Relaxed structures: R-3c Zr3O(10-11) on Fm-3m Cu(100)

2 cells of Zr3O(10-11) on 10 of Cu(100), with [1-210] along [01-3]; the film is strained by +3.9% and +0.0% in the plane and −1.7% along its normal. The learned potential PET-MAD placed the film on the substrate, for up to three pairs of terminations. DFT then relaxed up to 6 Å on each side of the interface, with the rest of the substrate held and the rest of the film rigid, and the same atoms of each slab alone.

The interface (70 Cu, 10 O and 30 Zr atoms), relaxed in r2SCAN+rVV10:
110
Lattice="2.5239 5.0479 0 -10.0957 5.0479 0 0 0 35.84" pbc="T T F"
Cu -2.524 2.523 6.758
Cu 0 2.523 6.758
Cu -7.572 5.047 6.758
Cu -5.048 5.047 6.758
Cu -2.524 5.047 6.758
Cu 0 5.047 6.758
Cu 2.524 5.047 6.758
Cu -7.572 7.571 6.758
Cu -5.048 7.571 6.758
Cu -2.524 7.571 6.758
Cu -1.263 1.261 8.476
Cu -6.311 3.784 8.476
Cu -3.787 3.784 8.476
Cu -1.263 3.784 8.476
Cu 1.261 3.785 8.476
Cu -8.834 6.308 8.476
Cu -6.31 6.308 8.476
Cu -3.787 6.308 8.476
Cu -1.263 6.308 8.476
Cu -6.31 8.832 8.476
Cu 0.001 0.001 10.253
Cu -5.047 2.525 10.253
Cu -2.523 2.525 10.253
Cu 0.001 2.525 10.253
Cu -7.571 5.049 10.253
Cu -5.047 5.049 10.253
Cu -2.523 5.049 10.253
Cu 0.001 5.049 10.253
Cu -7.571 7.573 10.253
Cu -5.047 7.573 10.253
Cu -1.262 1.262 12.007
Cu -6.31 3.786 12.007
Cu -3.786 3.786 12.007
Cu -1.262 3.786 12.007
Cu 1.262 3.786 12.007
Cu -8.834 6.31 12.007
Cu -6.31 6.31 12.007
Cu -3.786 6.31 12.007
Cu -1.262 6.31 12.007
Cu -6.31 8.834 12.007
Cu -2.518 2.508 13.773
Cu 0.027 2.49 13.79
Cu -5.083 2.562 13.782
Cu -2.552 5.033 13.761
Cu 0.024 4.992 13.768
Cu -7.568 5.068 13.799
Cu -5.091 5.088 13.793
Cu -7.561 7.584 13.804
Cu -5.08 7.642 13.811
Cu -7.543 10.065 13.801
Cu -1.269 6.252 15.411
Cu -1.245 1.179 15.515
Cu -1.249 3.728 15.527
Cu -3.838 3.806 15.509
Cu -3.867 6.365 15.487
Cu 1.32 3.749 15.612
Cu -8.784 6.276 15.57
Cu -6.329 6.454 15.642
Cu -6.366 3.921 15.662
Cu -6.279 8.884 15.751
Cu -2.526 5.041 17.127
Cu -2.567 7.498 17.085
Cu -2.607 2.367 17.181
Cu 0.028 2.411 17.184
Cu -0.018 5.033 17.328
Cu -5.048 5.327 17.386
Cu 2.463 5.05 17.52
Cu -7.535 5.358 17.507
Cu -7.59 7.728 17.627
Zr -4.947 8.006 18.442
Cu -3.872 3.757 18.689
Zr -1.239 3.468 19.14
Zr -2.637 6.231 19.537
Zr -9.072 6.305 19.602
O -5.765 3.326 19.952
O 0.699 3.435 20.165
Zr -6.011 5.525 20.188
Zr 0.515 5.697 20.302
Zr -7.343 8.414 20.887
Zr -3.652 3.326 21.246
Zr -4.33 7.868 21.721
Zr -0.437 2.919 21.959
O -6.223 6.775 22.134
O -2.383 1.771 22.273
Zr -8.13 5.723 22.593
Zr -1.806 5.662 22.615
Zr -4.987 5.237 23.347
Zr 1.35 5.269 23.364
Zr -6.487 8.034 24.048
Zr -2.725 2.971 24.164
O -9.3 5.216 24.502
O -2.99 5.216 24.502
Zr 0.505 2.411 24.878
Zr -3.281 7.459 24.878
Zr -7.332 5.2 25.665
Zr -1.022 5.2 25.665
Zr -4.165 4.722 26.364
Zr 2.144 4.722 26.364
O -6.06 3.649 26.801
O 0.25 3.649 26.801
Zr -1.612 2.494 27.179
Zr -5.398 7.542 27.179
Zr -8.565 7.106 27.882
Zr -2.256 7.106 27.882
Zr -6.318 5.005 28.622
Zr -0.009 5.005 28.622
O -2.884 2.039 28.984
O -6.67 7.087 28.984
Zr -2.987 4.135 29.158
Zr -6.773 9.183 29.158

The strained slab of R-3c Zr3O(10-11) alone (10 O and 30 Zr atoms), relaxed in r2SCAN+rVV10:
40
Lattice="2.5239 5.0479 0 -10.0957 5.0479 0 0 0 24" pbc="T T F"
Zr -1.333 3.216 6.893
Zr -5.118 8.263 6.893
Zr -8.953 6.203 7.586
Zr -2.642 6.203 7.585
O -5.686 3.404 7.813
O 0.623 3.404 7.813
Zr -5.889 5.61 8.255
Zr 0.421 5.61 8.255
Zr -3.628 3.327 8.961
Zr -7.414 8.375 8.961
Zr -0.455 2.831 9.739
Zr -4.241 7.879 9.739
O -2.401 1.759 10.17
O -6.187 6.807 10.17
Zr -8.119 5.711 10.554
Zr -1.809 5.711 10.554
Zr -4.949 5.213 11.279
Zr 1.361 5.213 11.279
Zr -2.696 2.964 12.038
Zr -6.482 8.012 12.038
O -9.295 5.206 12.441
O -2.985 5.206 12.441
Zr 0.51 2.401 12.818
Zr -3.276 7.449 12.818
Zr -7.327 5.189 13.605
Zr -1.018 5.189 13.605
Zr -4.161 4.711 14.304
Zr 2.149 4.711 14.304
O -6.055 3.638 14.741
O 0.255 3.639 14.741
Zr -1.607 2.483 15.119
Zr -5.393 7.531 15.119
Zr -8.56 7.095 15.821
Zr -2.251 7.095 15.821
Zr -6.313 4.995 16.561
Zr -0.004 4.995 16.561
O -2.879 2.028 16.924
O -6.665 7.076 16.924
Zr -2.982 4.124 17.098
Zr -6.768 9.172 17.098

The interface (70 Cu, 10 O and 30 Zr atoms), relaxed in r2SCAN+rVV10:
110
Lattice="2.5239 5.0479 0 -10.0957 5.0479 0 0 0 35.84" pbc="T T F"
Cu -2.524 2.523 6.643
Cu 0 2.523 6.643
Cu -7.572 5.047 6.643
Cu -5.048 5.047 6.643
Cu -2.524 5.047 6.643
Cu 0 5.047 6.643
Cu 2.524 5.047 6.643
Cu -7.572 7.571 6.643
Cu -5.048 7.571 6.643
Cu -2.524 7.571 6.643
Cu -1.263 1.261 8.361
Cu -6.311 3.784 8.361
Cu -3.787 3.784 8.361
Cu -1.263 3.784 8.361
Cu 1.261 3.785 8.361
Cu -8.834 6.308 8.361
Cu -6.31 6.308 8.361
Cu -3.787 6.308 8.361
Cu -1.263 6.308 8.361
Cu -6.31 8.832 8.361
Cu 0.001 0.001 10.139
Cu -5.047 2.525 10.139
Cu -2.523 2.525 10.139
Cu 0.001 2.525 10.139
Cu -7.571 5.049 10.139
Cu -5.047 5.049 10.139
Cu -2.523 5.049 10.139
Cu 0.001 5.049 10.139
Cu -7.571 7.573 10.139
Cu -5.047 7.573 10.139
Cu -1.262 1.262 11.893
Cu -6.31 3.786 11.893
Cu -3.786 3.786 11.893
Cu -1.262 3.786 11.893
Cu 1.262 3.786 11.893
Cu -8.834 6.31 11.893
Cu -6.31 6.31 11.893
Cu -3.786 6.31 11.893
Cu -1.262 6.31 11.893
Cu -6.31 8.834 11.893
Cu -5.038 2.534 13.677
Cu -0.022 2.535 13.682
Cu -2.538 2.551 13.684
Cu -7.564 5.026 13.655
Cu -5.036 5.029 13.666
Cu 2.509 5.044 13.665
Cu -2.514 5.053 13.669
Cu -0.017 5.082 13.685
Cu -7.569 7.56 13.676
Cu -5.037 7.561 13.67
Cu 1.24 3.814 15.394
Cu -6.275 6.239 15.428
Cu -8.834 6.251 15.38
Cu -3.765 6.286 15.395
Cu -6.274 8.811 15.443
Cu -1.324 1.306 15.488
Cu -6.306 3.8 15.465
Cu -3.787 3.824 15.538
Cu -1.31 3.816 15.47
Cu -1.255 6.398 15.508
Cu -7.56 7.521 17.029
Cu 0.08 2.478 17.08
Cu 2.502 5.04 17.149
Cu -4.975 7.406 17.14
Cu -5.12 2.638 17.183
Cu -0.112 5.069 17.227
Cu -2.581 5.203 17.214
Cu -7.564 5.057 17.285
Cu -5.094 5.015 17.645
Zr -2.386 2.747 18.078
Cu 1.128 3.85 18.755
Zr -6.107 8.46 19.128
O -4.063 2.146 19.257
Zr -3.519 6.38 19.502
Zr 0.306 1.174 19.569
O -7.819 7.178 19.664
Zr -6.571 5.574 20.159
Zr -0.393 5.551 20.206
Zr -4.26 3.512 20.883
Zr -8.289 8.444 21.305
O -0.977 0.615 21.408
O -4.6 5.683 21.371
Zr -1.246 2.83 21.818
Zr -4.866 7.883 21.862
Zr -9.062 5.598 22.584
Zr -2.662 5.677 22.561
Zr -5.819 5.184 23.263
Zr 0.422 5.217 23.335
O -7.774 4.08 23.715
O -1.491 4.09 23.704
Zr -3.416 2.986 24.127
Zr -7.202 8.034 24.127
Zr -0.269 2.522 24.867
Zr -4.055 7.57 24.867
Zr -8.072 5.345 25.598
Zr -1.762 5.345 25.598
O -4.558 2.496 25.99
O -8.344 7.544 25.99
Zr -4.833 4.712 26.376
Zr 1.476 4.712 26.376
Zr -2.56 2.429 27.239
Zr -6.346 7.477 27.239
Zr 0.599 1.998 27.859
Zr -3.187 7.046 27.859
O -1.304 0.862 28.328
O -5.09 5.91 28.328
Zr -7.151 4.85 28.512
Zr -0.841 4.85 28.512
Zr -4.121 4.223 29.266
Zr -7.907 9.271 29.266

The strained slab of R-3c Zr3O(10-11) alone (10 O and 30 Zr atoms), relaxed in r2SCAN+rVV10:
40
Lattice="2.5239 5.0479 0 -10.0957 5.0479 0 0 0 24" pbc="T T F"
Zr -2.294 3.368 6.819
Zr -6.08 8.416 6.819
O -4.006 2.199 7.07
O -7.792 7.247 7.07
Zr 0.419 1.219 7.434
Zr -3.367 6.267 7.434
Zr -6.645 5.776 8.179
Zr -0.336 5.776 8.179
Zr -4.404 3.521 8.846
Zr -8.189 8.569 8.846
O -0.838 0.655 9.214
O -4.624 5.703 9.214
Zr -1.146 2.857 9.663
Zr -4.932 7.905 9.663
Zr -8.936 5.65 10.396
Zr -2.627 5.65 10.396
Zr -5.779 5.181 11.159
Zr 0.531 5.181 11.159
O -7.747 4.074 11.557
O -1.437 4.074 11.557
Zr -3.393 2.965 11.962
Zr -7.179 8.013 11.962
Zr -0.245 2.502 12.702
Zr -4.031 7.55 12.702
Zr -8.048 5.325 13.434
Zr -1.739 5.325 13.434
O -4.534 2.476 13.825
O -8.32 7.524 13.825
Zr -4.81 4.691 14.211
Zr 1.5 4.691 14.211
Zr -2.536 2.408 15.075
Zr -6.322 7.456 15.075
Zr 0.622 1.978 15.694
Zr -3.163 7.026 15.694
O -1.28 0.842 16.163
O -5.066 5.889 16.163
Zr -7.127 4.83 16.347
Zr -0.817 4.83 16.347
Zr -4.097 4.203 17.102
Zr -7.883 9.251 17.102

The interface (70 Cu, 10 O and 30 Zr atoms), relaxed in r2SCAN+rVV10:
110
Lattice="2.5239 5.0479 0 -10.0957 5.0479 0 0 0 36" pbc="T T F"
Cu -2.524 2.523 6.557
Cu 0 2.523 6.557
Cu -7.572 5.047 6.557
Cu -5.048 5.047 6.557
Cu -2.524 5.047 6.557
Cu 0 5.047 6.557
Cu 2.524 5.047 6.557
Cu -7.572 7.571 6.557
Cu -5.048 7.571 6.557
Cu -2.524 7.571 6.557
Cu -1.263 1.261 8.275
Cu -6.311 3.784 8.275
Cu -3.787 3.784 8.275
Cu -1.263 3.784 8.275
Cu 1.261 3.785 8.275
Cu -8.834 6.308 8.275
Cu -6.31 6.308 8.275
Cu -3.787 6.308 8.275
Cu -1.263 6.308 8.275
Cu -6.31 8.832 8.275
Cu 0.001 0.001 10.052
Cu -5.047 2.525 10.052
Cu -2.523 2.525 10.052
Cu 0.001 2.525 10.052
Cu -7.571 5.049 10.052
Cu -5.047 5.049 10.052
Cu -2.523 5.049 10.052
Cu 0.001 5.049 10.052
Cu -7.571 7.573 10.052
Cu -5.047 7.573 10.052
Cu -1.262 1.262 11.806
Cu -6.31 3.786 11.806
Cu -3.786 3.786 11.806
Cu -1.262 3.786 11.806
Cu 1.262 3.786 11.806
Cu -8.834 6.31 11.806
Cu -6.31 6.31 11.806
Cu -3.786 6.31 11.806
Cu -1.262 6.31 11.806
Cu -6.31 8.834 11.806
Cu -5.031 5.05 13.534
Cu -0.032 0.047 13.585
Cu -2.5 2.491 13.621
Cu -0.005 2.524 13.629
Cu -2.487 5.003 13.586
Cu -7.6 5.061 13.559
Cu 0.009 5.053 13.631
Cu -2.505 7.533 13.559
Cu -7.598 7.594 13.598
Cu -5.058 7.575 13.601
Cu -3.804 3.745 15.328
Cu -6.245 3.828 15.259
Cu -6.364 6.248 15.295
Cu -3.744 6.224 15.302
Cu -6.376 8.944 15.318
Cu -1.251 3.771 15.435
Cu 1.28 3.838 15.405
Cu -8.815 6.311 15.442
Cu -1.263 6.267 15.419
Cu -1.258 1.248 15.529
Cu -5.059 7.618 16.661
Cu 0.127 2.601 17.077
Cu -2.632 7.541 17.126
Cu -2.69 2.568 17.156
Cu -5.018 5.018 17.16
Cu -2.579 4.977 17.16
Cu -7.404 7.52 17.194
Cu -7.461 4.968 17.291
Cu -7.542 9.994 17.337
Cu -0.103 5.081 17.421
O 0.525 2.487 19.037
Zr -5.192 6.913 19.025
O -3.22 7.461 19.121
Zr -1.343 1.702 19.156
Zr -1.851 6.023 19.611
Zr -8.235 6.079 19.633
Zr -5.812 4.101 20.29
Zr 0.44 4.022 20.405
O -6.321 6.285 20.807
O -0.002 6.232 20.9
Zr -2.79 3.419 21.309
Zr -6.58 8.502 21.3
Zr -4.304 6.254 22.029
Zr -0.533 1.169 22.098
Zr -7.428 5.742 22.71
Zr -1.153 5.742 22.741
O -3.098 4.657 23.155
O -6.853 9.698 23.172
Zr 1.264 3.542 23.576
Zr -5.067 3.571 23.558
Zr -1.897 3.077 24.316
Zr -5.683 8.125 24.316
Zr 0.388 0.821 25.048
Zr -3.398 5.869 25.048
O 0.102 3.049 25.433
O -3.684 8.097 25.433
Zr -6.503 5.275 25.898
Zr -0.193 5.275 25.898
Zr -4.194 3.016 26.609
Zr -7.98 8.063 26.609
Zr -0.979 2.513 27.325
Zr -4.765 7.561 27.325
O -6.739 6.51 27.786
O -0.429 6.51 27.786
Zr -8.793 5.333 28.14
Zr -2.483 5.333 28.14
Zr -5.624 4.739 28.794
Zr 0.686 4.739 28.794
Zr -3.136 2.744 29.501
Zr -6.922 7.792 29.501

The strained slab of R-3c Zr3O(10-11) alone (10 O and 30 Zr atoms), relaxed in r2SCAN+rVV10:
40
Lattice="2.5239 5.0479 0 -10.0957 5.0479 0 0 0 24" pbc="T T F"
O 0.536 2.373 6.594
O -3.25 7.421 6.594
Zr -1.327 1.788 7.033
Zr -5.113 6.836 7.033
Zr -8.239 6.203 7.64
Zr -1.929 6.204 7.64
Zr -5.842 3.97 8.121
Zr 0.468 3.97 8.121
O -6.264 6.236 8.743
O 0.046 6.236 8.743
Zr -2.781 3.451 9.185
Zr -6.567 8.498 9.185
Zr -0.458 1.161 9.901
Zr -4.244 6.209 9.901
Zr -7.383 5.706 10.613
Zr -1.073 5.706 10.613
O -3.06 4.619 11.065
O -6.846 9.666 11.065
Zr -5.034 3.511 11.447
Zr 1.276 3.511 11.447
Zr -1.867 3.036 12.195
Zr -5.653 8.084 12.195
Zr -9.678 5.828 12.926
Zr -3.368 5.828 12.926
O 0.132 3.008 13.311
O -3.654 8.056 13.311
Zr -6.473 5.234 13.776
Zr -0.163 5.234 13.776
Zr -4.164 2.975 14.488
Zr -7.95 8.023 14.488
Zr -0.949 2.472 15.203
Zr -4.735 7.52 15.203
O -6.708 6.469 15.664
O -0.399 6.469 15.664
Zr -8.763 5.292 16.018
Zr -2.453 5.292 16.018
Zr -5.594 4.699 16.672
Zr 0.716 4.699 16.672
Zr -3.106 2.703 17.379
Zr -6.892 7.751 17.379
